Relaxed structures from a DFT study of an adlayer of CH3C on Ni(111)

They can include metastable forms and reference structures, such as a clean host or a free molecule. Learned potentials proposed many of the starting structures, and made any amorphous part.

A slab (C2H3Ni64, net moment 37.8 μB), relaxed in rev-vdW-DF2 with the first 32 atoms held:
69
Lattice="9.8909 0 0 -4.9455 8.5658 0 0 0 22.5" pbc="T T F"
Ni 0 0 6
Ni 2.473 0 6
Ni 4.946 0 6
Ni 7.418 0 6
Ni -1.236 2.141 6
Ni 1.236 2.141 6
Ni 3.709 2.141 6
Ni 6.182 2.141 6
Ni -2.473 4.283 6
Ni 0 4.283 6
Ni 2.473 4.283 6
Ni 4.946 4.283 6
Ni -3.709 6.424 6
Ni -1.236 6.424 6
Ni 1.236 6.424 6
Ni 3.709 6.424 6
Ni 0 1.428 8.019
Ni 2.473 1.428 8.019
Ni 4.946 1.428 8.019
Ni 7.418 1.428 8.019
Ni -1.236 3.569 8.019
Ni 1.236 3.569 8.019
Ni 3.709 3.569 8.019
Ni 6.182 3.569 8.019
Ni -2.473 5.71 8.019
Ni 0 5.71 8.019
Ni 2.473 5.71 8.019
Ni 4.946 5.71 8.019
Ni -3.709 7.852 8.019
Ni -1.236 7.852 8.019
Ni 1.236 7.852 8.019
Ni 3.709 7.852 8.019
Ni 1.239 0.706 10.037
Ni 3.712 0.71 10.029
Ni 6.188 0.71 10.028
Ni 8.661 0.707 10.037
Ni 0.005 2.849 10.033
Ni 2.478 2.853 10.034
Ni 4.95 2.854 10.029
Ni 7.424 2.853 10.033
Ni -1.233 4.995 10.032
Ni 1.244 4.996 10.033
Ni 3.717 4.999 10.037
Ni 6.185 4.998 10.037
Ni -2.473 7.134 10.037
Ni 0.005 7.135 10.033
Ni 2.482 7.136 10.037
Ni 4.95 7.136 10.013
Ni 2.503 0.009 12.024
Ni 7.4 0.01 12.024
Ni -1.229 2.14 12.033
Ni 1.242 2.14 12.032
Ni 3.715 2.138 12.03
Ni 6.189 2.138 12.029
Ni -2.462 4.279 12.032
Ni 0.007 4.279 12.032
Ni 2.477 4.278 12.032
Ni 4.953 4.252 12.024
Ni -1.228 6.417 12.032
Ni 1.241 6.419 12.033
Ni 0.006 8.562 12.029
Ni 0.008 0.009 12.106
Ni -3.695 6.416 12.106
Ni 3.705 6.413 12.105
C 4.948 7.136 13.266
C 4.946 7.138 14.752
H 4.92 6.107 15.142
H -4.04 7.632 15.142
H 4.065 7.675 15.14

A slab (C2H3Ni64, net moment 38 μB), relaxed in rev-vdW-DF2 with the first 32 atoms held:
69
Lattice="9.8909 0 0 -4.9455 8.5658 0 0 0 22.5" pbc="T T F"
Ni 0 0 6
Ni 2.473 0 6
Ni 4.946 0 6
Ni 7.418 0 6
Ni -1.236 2.141 6
Ni 1.236 2.141 6
Ni 3.709 2.141 6
Ni 6.182 2.141 6
Ni -2.473 4.283 6
Ni 0 4.283 6
Ni 2.473 4.283 6
Ni 4.946 4.283 6
Ni -3.709 6.424 6
Ni -1.236 6.424 6
Ni 1.236 6.424 6
Ni 3.709 6.424 6
Ni 0 1.428 8.019
Ni 2.473 1.428 8.019
Ni 4.946 1.428 8.019
Ni 7.418 1.428 8.019
Ni -1.236 3.569 8.019
Ni 1.236 3.569 8.019
Ni 3.709 3.569 8.019
Ni 6.182 3.569 8.019
Ni -2.473 5.71 8.019
Ni 0 5.71 8.019
Ni 2.473 5.71 8.019
Ni 4.946 5.71 8.019
Ni -3.709 7.852 8.019
Ni -1.236 7.852 8.019
Ni 1.236 7.852 8.019
Ni 3.709 7.852 8.019
Ni 1.241 0.711 10.033
Ni 3.713 0.713 10.03
Ni 6.189 0.714 10.03
Ni 8.661 0.712 10.032
Ni 2.474 2.849 10.035
Ni 0.005 2.851 10.032
Ni 4.951 2.853 10.031
Ni 7.427 2.85 10.037
Ni -1.233 4.99 10.03
Ni 1.243 4.99 10.031
Ni 3.714 4.994 10.032
Ni 6.186 4.994 10.031
Ni -2.47 7.135 10.03
Ni 0.006 7.135 10.032
Ni 2.482 7.136 10.031
Ni 4.951 7.14 10.034
Ni 3.712 2.138 12.027
Ni 6.19 2.14 12.027
Ni -2.467 4.276 12.027
Ni 0.006 4.309 12.027
Ni 2.478 4.275 12.027
Ni 4.951 4.28 12.031
Ni -3.704 6.424 12.027
Ni -1.23 6.419 12.029
Ni 1.245 6.42 12.03
Ni 3.719 6.423 12.027
Ni -2.439 8.546 12.027
Ni 2.453 8.548 12.027
Ni 0.007 8.563 12.029
Ni -1.23 2.137 12.114
Ni 1.246 2.141 12.116
Ni -4.939 8.557 12.116
C 0.01 1.422 13.285
C 0.013 1.42 14.772
H 9.054 0.836 15.162
H 0.945 0.975 15.16
H -0.066 2.448 15.162

A slab (C6H9Ni64, net moment 34 μB), relaxed in rev-vdW-DF2 with the first 32 atoms held:
79
Lattice="9.8909 0 0 -4.9455 8.5658 0 0 0 22.5" pbc="T T F"
Ni 0 0 6
Ni 2.473 0 6
Ni 4.946 0 6
Ni 7.418 0 6
Ni -1.236 2.141 6
Ni 1.236 2.141 6
Ni 3.709 2.141 6
Ni 6.182 2.141 6
Ni -2.473 4.283 6
Ni 0 4.283 6
Ni 2.473 4.283 6
Ni 4.946 4.283 6
Ni -3.709 6.424 6
Ni -1.236 6.424 6
Ni 1.236 6.424 6
Ni 3.709 6.424 6
Ni 0 1.428 8.019
Ni 2.473 1.428 8.019
Ni 4.946 1.428 8.019
Ni 7.418 1.428 8.019
Ni -1.236 3.569 8.019
Ni 1.236 3.569 8.019
Ni 3.709 3.569 8.019
Ni 6.182 3.569 8.019
Ni -2.473 5.71 8.019
Ni 0 5.71 8.019
Ni 2.473 5.71 8.019
Ni 4.946 5.71 8.019
Ni -3.709 7.852 8.019
Ni -1.236 7.852 8.019
Ni 1.236 7.852 8.019
Ni 3.709 7.852 8.019
Ni 1.243 0.711 10.047
Ni 3.712 0.71 10.011
Ni 6.185 0.711 10.033
Ni 8.665 0.71 10.043
Ni 0.007 2.848 10.01
Ni 2.476 2.848 10.043
Ni 4.95 2.848 10.034
Ni 7.428 2.851 10.035
Ni -1.229 4.99 10.033
Ni 1.245 4.989 10.039
Ni 3.718 4.995 10.033
Ni 6.187 4.997 10.034
Ni -2.467 7.137 10.043
Ni 0.004 7.135 10.039
Ni 2.482 7.137 10.038
Ni 4.955 7.138 10.01
Ni 7.403 0.002 12.026
Ni 6.216 2.146 12.027
Ni 2.508 4.293 12.029
Ni 4.957 4.251 12.026
Ni 7.41 4.29 12.027
Ni -1.22 6.388 12.027
Ni 1.25 6.418 12.039
Ni 1.238 2.144 12.098
Ni 8.652 2.126 12.106
Ni 3.724 2.15 12.106
Ni 0.014 4.293 12.11
Ni -3.687 6.409 12.106
Ni 3.708 6.409 12.11
Ni -4.935 8.547 12.098
Ni -2.447 8.56 12.096
Ni 0.024 8.552 12.111
C 3.727 0.716 13.267
C -0.005 2.856 13.267
C 4.957 7.121 13.268
C 3.72 0.71 14.757
C 0.006 2.854 14.756
C 4.95 7.128 14.757
H 2.813 1.201 15.147
H -0.018 1.822 15.147
H 0.912 3.352 15.14
H -4.041 7.634 15.149
H 4.059 7.653 15.141
H -1.194 8.242 15.142
H 4.598 1.249 15.152
H -0.873 3.39 15.152
H 4.938 6.098 15.151

A slab (C6H9Ni64, net moment 34.3 μB), relaxed in rev-vdW-DF2 with the first 32 atoms held:
79
Lattice="9.8909 0 0 -4.9455 8.5658 0 0 0 22.5" pbc="T T F"
Ni 0 0 6
Ni 2.473 0 6
Ni 4.946 0 6
Ni 7.418 0 6
Ni -1.236 2.141 6
Ni 1.236 2.141 6
Ni 3.709 2.141 6
Ni 6.182 2.141 6
Ni -2.473 4.283 6
Ni 0 4.283 6
Ni 2.473 4.283 6
Ni 4.946 4.283 6
Ni -3.709 6.424 6
Ni -1.236 6.424 6
Ni 1.236 6.424 6
Ni 3.709 6.424 6
Ni 0 1.428 8.019
Ni 2.473 1.428 8.019
Ni 4.946 1.428 8.019
Ni 7.418 1.428 8.019
Ni -1.236 3.569 8.019
Ni 1.236 3.569 8.019
Ni 3.709 3.569 8.019
Ni 6.182 3.569 8.019
Ni -2.473 5.71 8.019
Ni 0 5.71 8.019
Ni 2.473 5.71 8.019
Ni 4.946 5.71 8.019
Ni -3.709 7.852 8.019
Ni -1.236 7.852 8.019
Ni 1.236 7.852 8.019
Ni 3.709 7.852 8.019
Ni 1.245 0.707 10.034
Ni 3.715 0.709 10.033
Ni 6.187 0.704 10.031
Ni 8.664 0.712 10.032
Ni 0.009 2.851 10.032
Ni 2.476 2.855 10.03
Ni 4.953 2.851 10.027
Ni 7.426 2.851 10.032
Ni -1.227 4.997 10.034
Ni 1.24 4.992 10.034
Ni 3.716 4.994 10.033
Ni 6.196 4.994 10.033
Ni -2.467 7.133 10.031
Ni 0.01 7.13 10.036
Ni 2.479 7.136 10.032
Ni 4.949 7.134 10.031
Ni 7.431 0.029 12.023
Ni 1.277 2.116 12.022
Ni 6.165 2.115 12.026
Ni 3.717 2.171 12.026
Ni 4.987 4.263 12.027
Ni 6.159 6.402 12.023
Ni -4.935 8.56 12.025
Ni -1.226 2.127 12.12
Ni -2.463 4.28 12.107
Ni -0.006 4.267 12.106
Ni 2.481 4.267 12.111
Ni -1.227 6.439 12.103
Ni 1.268 6.404 12.107
Ni 3.726 6.427 12.12
Ni -2.467 8.56 12.119
Ni 0.017 8.563 12.109
C -1.234 3.56 13.284
C 2.499 5.689 13.284
C -1.217 7.854 13.284
C -1.225 3.562 14.774
C 2.497 5.693 14.774
C -1.219 7.843 14.773
H 3.604 0.3 15.17
H -0.42 2.914 15.16
H 7.706 3.191 15.17
H -1.066 4.583 15.162
H 1.702 5.035 15.167
H 3.463 5.335 15.166
H 2.329 6.714 15.16
H -2.05 7.226 15.157
H -0.271 7.434 15.164

A slab (C6H9Ni64, net moment 34 μB), relaxed in rev-vdW-DF2 with the first 32 atoms held:
79
Lattice="9.8909 0 0 -4.9455 8.5658 0 0 0 22.5" pbc="T T F"
Ni 0 0 6
Ni 2.473 0 6
Ni 4.946 0 6
Ni 7.418 0 6
Ni -1.236 2.141 6
Ni 1.236 2.141 6
Ni 3.709 2.141 6
Ni 6.182 2.141 6
Ni -2.473 4.283 6
Ni 0 4.283 6
Ni 2.473 4.283 6
Ni 4.946 4.283 6
Ni -3.709 6.424 6
Ni -1.236 6.424 6
Ni 1.236 6.424 6
Ni 3.709 6.424 6
Ni 0 1.428 8.019
Ni 2.473 1.428 8.019
Ni 4.946 1.428 8.019
Ni 7.418 1.428 8.019
Ni -1.236 3.569 8.019
Ni 1.236 3.569 8.019
Ni 3.709 3.569 8.019
Ni 6.182 3.569 8.019
Ni -2.473 5.71 8.019
Ni 0 5.71 8.019
Ni 2.473 5.71 8.019
Ni 4.946 5.71 8.019
Ni -3.709 7.852 8.019
Ni -1.236 7.852 8.019
Ni 1.236 7.852 8.019
Ni 3.709 7.852 8.019
Ni 1.24 0.709 10.038
Ni 3.714 0.704 10.032
Ni 6.188 0.705 10.032
Ni 8.664 0.709 10.038
Ni 4.952 2.849 10.029
Ni 0.006 2.85 10.01
Ni 2.475 2.851 10.039
Ni 7.43 2.853 10.039
Ni -1.229 4.993 10.042
Ni 1.242 4.993 10.043
Ni 3.715 4.998 10.033
Ni 6.189 4.999 10.034
Ni -2.467 7.136 10.046
Ni 0.006 7.13 10.013
Ni 2.479 7.135 10.045
Ni 4.952 7.136 10.013
Ni 2.491 0.018 12.017
Ni 7.424 0.016 12.018
Ni 3.721 2.132 12.036
Ni 6.193 2.133 12.036
Ni 4.956 4.242 12.025
Ni 2.511 4.285 12.027
Ni 7.403 4.285 12.027
Ni 4.959 0.006 12.105
Ni 1.26 2.127 12.106
Ni 8.652 2.123 12.107
Ni 0.011 4.262 12.102
Ni -3.689 6.405 12.111
Ni -1.236 6.403 12.107
Ni 1.256 6.407 12.108
Ni 3.709 6.403 12.111
Ni -4.932 8.547 12.101
C 0.008 2.832 13.268
C 0.005 7.132 13.264
C 4.953 7.119 13.27
C 0.007 2.847 14.758
C 0.004 7.146 14.754
C 4.952 7.138 14.759
H -0.919 3.307 15.142
H 0.869 3.419 15.141
H -4.025 7.621 15.145
H 0.914 7.635 15.14
H -0.87 7.7 15.138
H 4.078 7.693 15.142
H 0.073 1.822 15.16
H -0.034 6.12 15.155
H 4.91 6.112 15.161

A slab (C6H9Ni64, net moment 34.2 μB), relaxed in rev-vdW-DF2 with the first 32 atoms held:
79
Lattice="9.8909 0 0 -4.9455 8.5658 0 0 0 22.5" pbc="T T F"
Ni 0 0 6
Ni 2.473 0 6
Ni 4.946 0 6
Ni 7.418 0 6
Ni -1.236 2.141 6
Ni 1.236 2.141 6
Ni 3.709 2.141 6
Ni 6.182 2.141 6
Ni -2.473 4.283 6
Ni 0 4.283 6
Ni 2.473 4.283 6
Ni 4.946 4.283 6
Ni -3.709 6.424 6
Ni -1.236 6.424 6
Ni 1.236 6.424 6
Ni 3.709 6.424 6
Ni 0 1.428 8.019
Ni 2.473 1.428 8.019
Ni 4.946 1.428 8.019
Ni 7.418 1.428 8.019
Ni -1.236 3.569 8.019
Ni 1.236 3.569 8.019
Ni 3.709 3.569 8.019
Ni 6.182 3.569 8.019
Ni -2.473 5.71 8.019
Ni 0 5.71 8.019
Ni 2.473 5.71 8.019
Ni 4.946 5.71 8.019
Ni -3.709 7.852 8.019
Ni -1.236 7.852 8.019
Ni 1.236 7.852 8.019
Ni 3.709 7.852 8.019
Ni 1.243 0.713 10.04
Ni 3.717 0.709 10.016
Ni 6.188 0.708 10.046
Ni 8.662 0.709 10.014
Ni 0.009 2.85 10.04
Ni 2.476 2.85 10.04
Ni 4.948 2.847 10.033
Ni 7.428 2.847 10.033
Ni -1.224 4.993 10.033
Ni 1.244 4.993 10.014
Ni 3.71 4.991 10.033
Ni 6.19 4.992 10.035
Ni -2.464 7.141 10.033
Ni 0.008 7.136 10.046
Ni 2.478 7.135 10.045
Ni 4.951 7.14 10.033
Ni 1.249 2.134 12.009
Ni 6.194 2.164 12.017
Ni -2.463 4.277 12.037
Ni 4.96 4.278 12.035
Ni -3.697 6.415 12.035
Ni -1.25 6.402 12.017
Ni 3.747 6.402 12.016
Ni -1.227 2.148 12.104
Ni 3.727 2.15 12.106
Ni -0.001 4.271 12.104
Ni 2.496 4.273 12.106
Ni 1.249 6.429 12.111
Ni -2.471 8.546 12.106
Ni -4.925 8.55 12.106
Ni 0.021 8.553 12.113
Ni 2.475 8.553 12.111
C 3.713 0.712 13.264
C 8.668 0.71 13.265
C 1.246 4.987 13.265
C 3.707 0.715 14.755
C 8.677 0.715 14.756
C 1.247 4.976 14.756
H -0.296 1.192 15.14
H 2.815 1.238 15.141
H 4.601 1.228 15.148
H 7.81 1.272 15.15
H 1.248 3.942 15.139
H 2.141 5.489 15.149
H -1.249 8.25 15.148
H 3.69 8.251 15.149
H 0.352 5.487 15.15

A slab (C8H12Ni64, net moment 32 μB), relaxed in rev-vdW-DF2 with the first 32 atoms held:
84
Lattice="9.8909 0 0 -4.9455 8.5658 0 0 0 22.5" pbc="T T F"
Ni 0 0 6
Ni 2.473 0 6
Ni 4.946 0 6
Ni 7.418 0 6
Ni -1.236 2.141 6
Ni 1.236 2.141 6
Ni 3.709 2.141 6
Ni 6.182 2.141 6
Ni -2.473 4.283 6
Ni 0 4.283 6
Ni 2.473 4.283 6
Ni 4.946 4.283 6
Ni -3.709 6.424 6
Ni -1.236 6.424 6
Ni 1.236 6.424 6
Ni 3.709 6.424 6
Ni 0 1.428 8.019
Ni 2.473 1.428 8.019
Ni 4.946 1.428 8.019
Ni 7.418 1.428 8.019
Ni -1.236 3.569 8.019
Ni 1.236 3.569 8.019
Ni 3.709 3.569 8.019
Ni 6.182 3.569 8.019
Ni -2.473 5.71 8.019
Ni 0 5.71 8.019
Ni 2.473 5.71 8.019
Ni 4.946 5.71 8.019
Ni -3.709 7.852 8.019
Ni -1.236 7.852 8.019
Ni 1.236 7.852 8.019
Ni 3.709 7.852 8.019
Ni 1.242 0.709 10.038
Ni 3.717 0.708 10.038
Ni 6.187 0.709 10.038
Ni 8.662 0.708 10.038
Ni 0.007 2.848 10.012
Ni 4.952 2.848 10.012
Ni 2.48 2.852 10.047
Ni 7.425 2.852 10.047
Ni -1.229 4.991 10.038
Ni 1.242 4.992 10.038
Ni 3.717 4.991 10.037
Ni 6.187 4.992 10.038
Ni -2.466 7.135 10.047
Ni 0.007 7.131 10.012
Ni 2.48 7.135 10.046
Ni 4.953 7.131 10.012
Ni 2.486 0.01 12.018
Ni 7.431 0.01 12.017
Ni -2.46 4.293 12.018
Ni 2.486 4.293 12.017
Ni 1.258 2.119 12.111
Ni 3.709 2.116 12.111
Ni 6.204 2.119 12.11
Ni 8.654 2.116 12.11
Ni 0.014 4.258 12.101
Ni 4.959 4.258 12.101
Ni -3.687 6.402 12.111
Ni -1.236 6.399 12.111
Ni 1.259 6.402 12.11
Ni 3.709 6.399 12.11
Ni -4.932 8.541 12.101
Ni 0.013 8.541 12.101
C 0.008 2.831 13.27
C 4.954 2.831 13.27
C 0.009 7.114 13.27
C 4.953 7.114 13.27
C 0.005 2.856 14.76
C 4.955 2.856 14.76
C 0.012 7.139 14.76
C 4.949 7.139 14.76
H 0.92 3.341 15.144
H 4.039 3.341 15.143
H -0.869 3.413 15.14
H 5.828 3.414 15.141
H -4.032 7.632 15.145
H -0.897 7.635 15.144
H 0.893 7.686 15.14
H 4.069 7.688 15.139
H -0.038 1.833 15.17
H 4.997 1.833 15.17
H 0.042 6.115 15.169
H 4.915 6.115 15.169

A slab (C8H12Ni64, net moment 32.3 μB), relaxed in rev-vdW-DF2 with the first 32 atoms held:
84
Lattice="9.8909 0 0 -4.9455 8.5658 0 0 0 22.5" pbc="T T F"
Ni 0 0 6
Ni 2.473 0 6
Ni 4.946 0 6
Ni 7.418 0 6
Ni -1.236 2.141 6
Ni 1.236 2.141 6
Ni 3.709 2.141 6
Ni 6.182 2.141 6
Ni -2.473 4.283 6
Ni 0 4.283 6
Ni 2.473 4.283 6
Ni 4.946 4.283 6
Ni -3.709 6.424 6
Ni -1.236 6.424 6
Ni 1.236 6.424 6
Ni 3.709 6.424 6
Ni 0 1.428 8.019
Ni 2.473 1.428 8.019
Ni 4.946 1.428 8.019
Ni 7.418 1.428 8.019
Ni -1.236 3.569 8.019
Ni 1.236 3.569 8.019
Ni 3.709 3.569 8.019
Ni 6.182 3.569 8.019
Ni -2.473 5.71 8.019
Ni 0 5.71 8.019
Ni 2.473 5.71 8.019
Ni 4.946 5.71 8.019
Ni -3.709 7.852 8.019
Ni -1.236 7.852 8.019
Ni 1.236 7.852 8.019
Ni 3.709 7.852 8.019
Ni 1.244 0.713 10.029
Ni 3.716 0.708 10.03
Ni 6.193 0.706 10.03
Ni 8.664 0.707 10.033
Ni 2.487 2.848 10.038
Ni 0.009 2.854 10.03
Ni 4.952 2.855 10.038
Ni 7.422 2.851 10.031
Ni -1.232 4.991 10.03
Ni 1.247 4.992 10.04
Ni 3.716 4.993 10.011
Ni 6.188 4.999 10.037
Ni -2.463 7.133 10.032
Ni 0.007 7.135 10.031
Ni 2.475 7.13 10.037
Ni 4.95 7.131 10.039
Ni -1.222 2.134 12.025
Ni 1.245 2.166 12.024
Ni 7.406 4.256 12.024
Ni 2.515 8.546 12.024
Ni 0.007 0.003 12.117
Ni 4.959 0.008 12.098
Ni 3.724 2.108 12.112
Ni 6.21 2.137 12.117
Ni 2.494 4.248 12.101
Ni 0.004 4.261 12.119
Ni 4.976 4.297 12.099
Ni -3.675 6.427 12.114
Ni -1.209 6.407 12.096
Ni 1.231 6.434 12.118
Ni 3.696 6.421 12.103
Ni -2.475 8.555 12.093
C 4.981 1.412 13.283
C 3.72 4.988 13.259
C 0.003 5.69 13.283
C -3.692 7.862 13.283
C 4.997 1.386 14.773
C 3.726 4.98 14.751
C -0.038 5.689 14.773
C -3.673 7.897 14.773
H 1.36 0.37 15.133
H 5.755 0.672 15.139
H 3.258 4.06 15.14
H 4.759 5.028 15.138
H -0.985 5.252 15.133
H 4.014 1.086 15.174
H 5.249 2.38 15.181
H 0.787 5.09 15.191
H 3.17 5.845 15.151
H 0.044 6.716 15.171
H -2.823 7.317 15.171
H 5.287 7.476 15.189

A slab (C8H12Ni64, net moment 32.3 μB), relaxed in rev-vdW-DF2 with the first 32 atoms held:
84
Lattice="9.8909 0 0 -4.9455 8.5658 0 0 0 22.5" pbc="T T F"
Ni 0 0 6
Ni 2.473 0 6
Ni 4.946 0 6
Ni 7.418 0 6
Ni -1.236 2.141 6
Ni 1.236 2.141 6
Ni 3.709 2.141 6
Ni 6.182 2.141 6
Ni -2.473 4.283 6
Ni 0 4.283 6
Ni 2.473 4.283 6
Ni 4.946 4.283 6
Ni -3.709 6.424 6
Ni -1.236 6.424 6
Ni 1.236 6.424 6
Ni 3.709 6.424 6
Ni 0 1.428 8.019
Ni 2.473 1.428 8.019
Ni 4.946 1.428 8.019
Ni 7.418 1.428 8.019
Ni -1.236 3.569 8.019
Ni 1.236 3.569 8.019
Ni 3.709 3.569 8.019
Ni 6.182 3.569 8.019
Ni -2.473 5.71 8.019
Ni 0 5.71 8.019
Ni 2.473 5.71 8.019
Ni 4.946 5.71 8.019
Ni -3.709 7.852 8.019
Ni -1.236 7.852 8.019
Ni 1.236 7.852 8.019
Ni 3.709 7.852 8.019
Ni 1.243 0.71 10.04
Ni 3.718 0.709 10.016
Ni 6.189 0.71 10.04
Ni 8.663 0.709 10.016
Ni 0.006 2.852 10.04
Ni 2.479 2.852 10.04
Ni 4.952 2.852 10.04
Ni 7.425 2.852 10.04
Ni -1.23 4.993 10.04
Ni 1.245 4.992 10.016
Ni 3.716 4.993 10.04
Ni 6.191 4.992 10.016
Ni -2.466 7.134 10.041
Ni 0.006 7.134 10.04
Ni 2.479 7.134 10.041
Ni 4.952 7.134 10.04
Ni 1.251 2.133 12.008
Ni 6.196 2.133 12.008
Ni -1.222 6.416 12.007
Ni 3.724 6.416 12.007
Ni -1.222 2.146 12.108
Ni 3.724 2.146 12.108
Ni -2.448 4.269 12.11
Ni 0.003 4.268 12.108
Ni 2.497 4.269 12.11
Ni 4.949 4.268 12.108
Ni -3.695 6.429 12.108
Ni 1.25 6.429 12.108
Ni -4.921 8.552 12.11
Ni -2.469 8.551 12.108
Ni 0.024 8.552 12.11
Ni 2.476 8.551 12.108
C 3.721 0.707 13.266
C 8.666 0.707 13.266
C 1.248 4.99 13.266
C 6.193 4.99 13.266
C 3.725 0.705 14.758
C 8.67 0.705 14.758
C 1.25 4.988 14.758
C 6.196 4.988 14.758
H -0.334 1.234 15.147
H 4.611 1.234 15.147
H 1.33 3.959 15.148
H 6.276 3.959 15.148
H -2.843 5.571 15.149
H 2.102 5.571 15.149
H -1.203 8.238 15.148
H 3.742 8.238 15.148
H 2.825 1.206 15.153
H 7.77 1.206 15.153
H 0.32 5.433 15.152
H 5.266 5.433 15.152

A slab (C8H12Ni64, net moment 32.1 μB), relaxed in rev-vdW-DF2 with the first 32 atoms held:
84
Lattice="9.8909 0 0 -4.9455 8.5658 0 0 0 22.5" pbc="T T F"
Ni 0 0 6
Ni 2.473 0 6
Ni 4.946 0 6
Ni 7.418 0 6
Ni -1.236 2.141 6
Ni 1.236 2.141 6
Ni 3.709 2.141 6
Ni 6.182 2.141 6
Ni -2.473 4.283 6
Ni 0 4.283 6
Ni 2.473 4.283 6
Ni 4.946 4.283 6
Ni -3.709 6.424 6
Ni -1.236 6.424 6
Ni 1.236 6.424 6
Ni 3.709 6.424 6
Ni 0 1.428 8.019
Ni 2.473 1.428 8.019
Ni 4.946 1.428 8.019
Ni 7.418 1.428 8.019
Ni -1.236 3.569 8.019
Ni 1.236 3.569 8.019
Ni 3.709 3.569 8.019
Ni 6.182 3.569 8.019
Ni -2.473 5.71 8.019
Ni 0 5.71 8.019
Ni 2.473 5.71 8.019
Ni 4.946 5.71 8.019
Ni -3.709 7.852 8.019
Ni -1.236 7.852 8.019
Ni 1.236 7.852 8.019
Ni 3.709 7.852 8.019
Ni 1.243 0.71 10.041
Ni 3.716 0.711 10.009
Ni 6.188 0.715 10.034
Ni 8.662 0.711 10.042
Ni 4.952 2.847 10.039
Ni 0.005 2.85 10.01
Ni 2.48 2.851 10.042
Ni 7.429 2.851 10.04
Ni -1.233 4.988 10.034
Ni 1.245 4.989 10.037
Ni 3.722 4.99 10.035
Ni 6.187 4.996 10.039
Ni -2.467 7.132 10.042
Ni 0.003 7.135 10.037
Ni 2.481 7.137 10.036
Ni 4.953 7.134 10.009
Ni 7.406 0.003 12.023
Ni 2.51 4.291 12.024
Ni -1.219 6.389 12.023
Ni 1.249 6.418 12.041
Ni -1.209 2.118 12.116
Ni 1.248 2.142 12.088
Ni 3.704 2.128 12.114
Ni 6.215 2.134 12.115
Ni -2.47 4.295 12.114
Ni 0.018 4.297 12.105
Ni 4.953 4.254 12.112
Ni -3.694 6.437 12.116
Ni 3.703 6.406 12.101
Ni 0.03 8.548 12.104
Ni -4.938 8.553 12.087
Ni -2.451 8.553 12.085
C 3.723 0.682 13.265
C 0.029 2.865 13.265
C 6.202 3.559 13.282
C 4.928 7.141 13.266
C 3.704 0.641 14.755
C 0.075 2.869 14.755
C 6.2 3.562 14.774
C 4.898 7.174 14.755
H 1.048 3.249 15.111
H 4.078 7.82 15.111
H -1.383 8.171 15.11
H 4.657 1.01 15.171
H 2.886 1.262 15.158
H -0.071 1.853 15.159
H 6.791 2.718 15.17
H -0.711 3.523 15.171
H 5.172 3.471 15.165
H 6.634 4.497 15.166
H 4.732 6.164 15.168
H -4.043 7.562 15.162

A slab (C10H15Ni64, net moment 30.7 μB), relaxed in rev-vdW-DF2 with the first 32 atoms held:
89
Lattice="9.8909 0 0 -4.9455 8.5658 0 0 0 22.5" pbc="T T F"
Ni 0 0 6
Ni 2.473 0 6
Ni 4.946 0 6
Ni 7.418 0 6
Ni -1.236 2.141 6
Ni 1.236 2.141 6
Ni 3.709 2.141 6
Ni 6.182 2.141 6
Ni -2.473 4.283 6
Ni 0 4.283 6
Ni 2.473 4.283 6
Ni 4.946 4.283 6
Ni -3.709 6.424 6
Ni -1.236 6.424 6
Ni 1.236 6.424 6
Ni 3.709 6.424 6
Ni 0 1.428 8.019
Ni 2.473 1.428 8.019
Ni 4.946 1.428 8.019
Ni 7.418 1.428 8.019
Ni -1.236 3.569 8.019
Ni 1.236 3.569 8.019
Ni 3.709 3.569 8.019
Ni 6.182 3.569 8.019
Ni -2.473 5.71 8.019
Ni 0 5.71 8.019
Ni 2.473 5.71 8.019
Ni 4.946 5.71 8.019
Ni -3.709 7.852 8.019
Ni -1.236 7.852 8.019
Ni 1.236 7.852 8.019
Ni 3.709 7.852 8.019
Ni 1.243 0.706 10.041
Ni 3.714 0.708 10.008
Ni 6.185 0.712 10.034
Ni 8.66 0.708 10.04
Ni 4.953 2.849 10.034
Ni 0.005 2.855 10.02
Ni 2.475 2.853 10.031
Ni 7.431 2.853 10.035
Ni -1.227 4.989 10.048
Ni 1.241 4.989 10.045
Ni 3.72 4.991 10.032
Ni 6.19 4.998 10.039
Ni -2.461 7.129 10.045
Ni 0.004 7.136 10.041
Ni 2.478 7.136 10.034
Ni 4.954 7.133 10.008
Ni 2.529 4.274 12.017
Ni 2.454 8.559 12.017
Ni 4.965 0.01 12.115
Ni 1.253 2.129 12.073
Ni 3.7 2.14 12.092
Ni 6.211 2.128 12.109
Ni 8.671 2.104 12.1
Ni 4.949 4.255 12.112
Ni 7.398 4.277 12.108
Ni -3.693 6.434 12.107
Ni -1.223 6.387 12.109
Ni 1.261 6.416 12.106
Ni 3.702 6.403 12.094
Ni -2.452 8.546 12.081
Ni 4.948 8.548 12.093
Ni 0.015 4.261 12.239
C 3.693 0.719 13.26
C 0.028 2.715 13.303
C 6.187 3.548 13.282
C 0.034 5.786 13.319
C 4.932 7.125 13.262
C 3.657 0.751 14.752
C 0.06 2.552 14.784
C 6.192 3.545 14.774
C 0.078 5.92 14.802
C 4.899 7.135 14.753
H 0.011 1.487 15.061
H 3.038 1.592 15.109
H 0.243 6.97 15.092
H 4.044 7.731 15.118
H 4.671 0.87 15.171
H 6.744 2.673 15.165
H 0.989 2.973 15.206
H 5.163 3.5 15.171
H 6.669 4.459 15.168
H 0.904 5.324 15.225
H 4.788 6.112 15.15
H -4.063 7.566 15.168
H -1.719 8.383 15.154
H -0.789 3.07 15.261
H -0.865 5.578 15.266
